Relaxed surfaces of Ta4VGe3 (I4/mcm)

Miller indices refer to the conventional cell with roughly a = 10.1 Å, c = 5.0 Å. A slab's termination, or an adsorbate's site, needn't be the most stable one. Unless it was free, the lattice is the bulk crystal's, which may come from another functional.

A (101) slab with N added as an adsorbate (12 Ge, 1 N, 16 Ta and 4 V atoms), relaxed in RPBE with the first 16 atoms held:
33
Lattice="7.625 0 0 0.8441 7.5782 0 0 0 23.2761" pbc="T T F"
Ge 2.131 1.917 6.541
Ge 5.83 0.714 6.654
Ta 1.524 4.501 6.682
Ta 4.521 3.154 7.078
Ge 3.835 5.738 7.128
V 6.563 5.724 7.109
Ta 1.432 7.25 7.251
Ta 7.27 2.742 7.828
Ta 3.694 0.41 8.341
Ta 2.671 3.435 9.059
V 5.453 4.892 9.145
Ge 8.022 5 9.07
Ge 1.274 1.22 9.247
Ta 6.42 0.005 9.376
Ge 5.081 2.369 9.767
Ta 2.697 6.231 9.85
Ta 7.472 2.875 10.868
Ge 5.087 6.722 11.055
Ta 2.893 1.502 11.379
Ge 0.386 0.302 11.526
V 4.754 4.171 11.6
Ge 2.139 4.082 11.751
Ta 7.467 5.628 11.765
Ta 5.633 1.148 12.42
Ta 2.892 6.431 12.915
Ta 1.126 1.88 13.524
Ge 6.517 3.458 13.59
V 3.743 3.38 13.671
Ta 5.406 5.831 13.859
Ge 3.512 0.859 14.113
Ge 7.944 7.186 14.218
Ta 1.344 4.701 14.328
N 3.376 5.071 14.56

A (101) slab with N added as an adsorbate (12 Ge, 1 N, 16 Ta and 4 V atoms), relaxed in RPBE with the first 16 atoms held:
33
Lattice="7.625 0 0 0.8441 7.5782 0 0 0 23.2761" pbc="T T F"
Ge 2.131 1.917 6.541
Ge 5.83 0.714 6.654
Ta 1.524 4.501 6.682
Ta 4.521 3.154 7.078
Ge 3.835 5.738 7.128
V 6.563 5.724 7.109
Ta 1.432 7.25 7.251
Ta 7.27 2.742 7.828
Ta 3.694 0.41 8.341
Ta 2.671 3.435 9.059
V 5.453 4.892 9.145
Ge 8.022 5 9.07
Ge 1.274 1.22 9.247
Ta 6.42 0.005 9.376
Ge 5.081 2.369 9.767
Ta 2.697 6.231 9.85
Ta 7.465 2.872 10.924
Ge 5.061 6.724 10.986
Ta 2.894 1.521 11.427
Ge 0.439 0.307 11.542
V 4.702 4.206 11.619
Ge 2.135 4.11 11.695
Ta 7.468 5.683 11.673
Ta 5.617 1.097 12.376
Ta 2.872 6.331 12.95
Ge 6.3 3.3 13.616
Ta 1.087 1.747 13.675
Ta 5.608 5.852 13.658
V 3.569 3.335 13.755
Ge 3.574 0.662 14.041
Ta 0.922 4.595 14.09
Ge 8.003 7.16 14.232
N 2.018 3.124 14.839

A (101) slab (12 Ge, 16 Ta and 4 V atoms), relaxed in RPBE with the first 16 atoms held:
32
Lattice="7.625 0 0 0.8441 7.5782 0 0 0 23.2761" pbc="T T F"
Ge 2.131 1.917 6.541
Ge 5.83 0.714 6.654
Ta 1.524 4.501 6.682
Ta 4.521 3.154 7.078
Ge 3.835 5.738 7.128
V 6.563 5.724 7.109
Ta 1.432 7.25 7.251
Ta 7.27 2.742 7.828
Ta 3.694 0.41 8.341
Ta 2.671 3.435 9.059
V 5.453 4.892 9.145
Ge 8.022 5 9.07
Ge 1.274 1.22 9.247
Ta 6.42 0.005 9.376
Ge 5.081 2.369 9.767
Ta 2.697 6.231 9.85
Ta 7.46 2.858 10.922
Ge 5.076 6.721 11.009
Ta 2.896 1.506 11.398
Ge 0.415 0.291 11.529
V 4.704 4.197 11.632
Ge 2.134 4.088 11.71
Ta 7.487 5.655 11.718
Ta 5.618 1.106 12.433
Ta 2.89 6.35 12.946
Ta 1.097 1.848 13.521
Ge 6.327 3.358 13.642
V 3.601 3.368 13.664
Ta 5.635 5.938 13.698
Ge 3.481 0.802 14.118
Ta 1.009 4.599 14.099
Ge 8.027 7.181 14.236
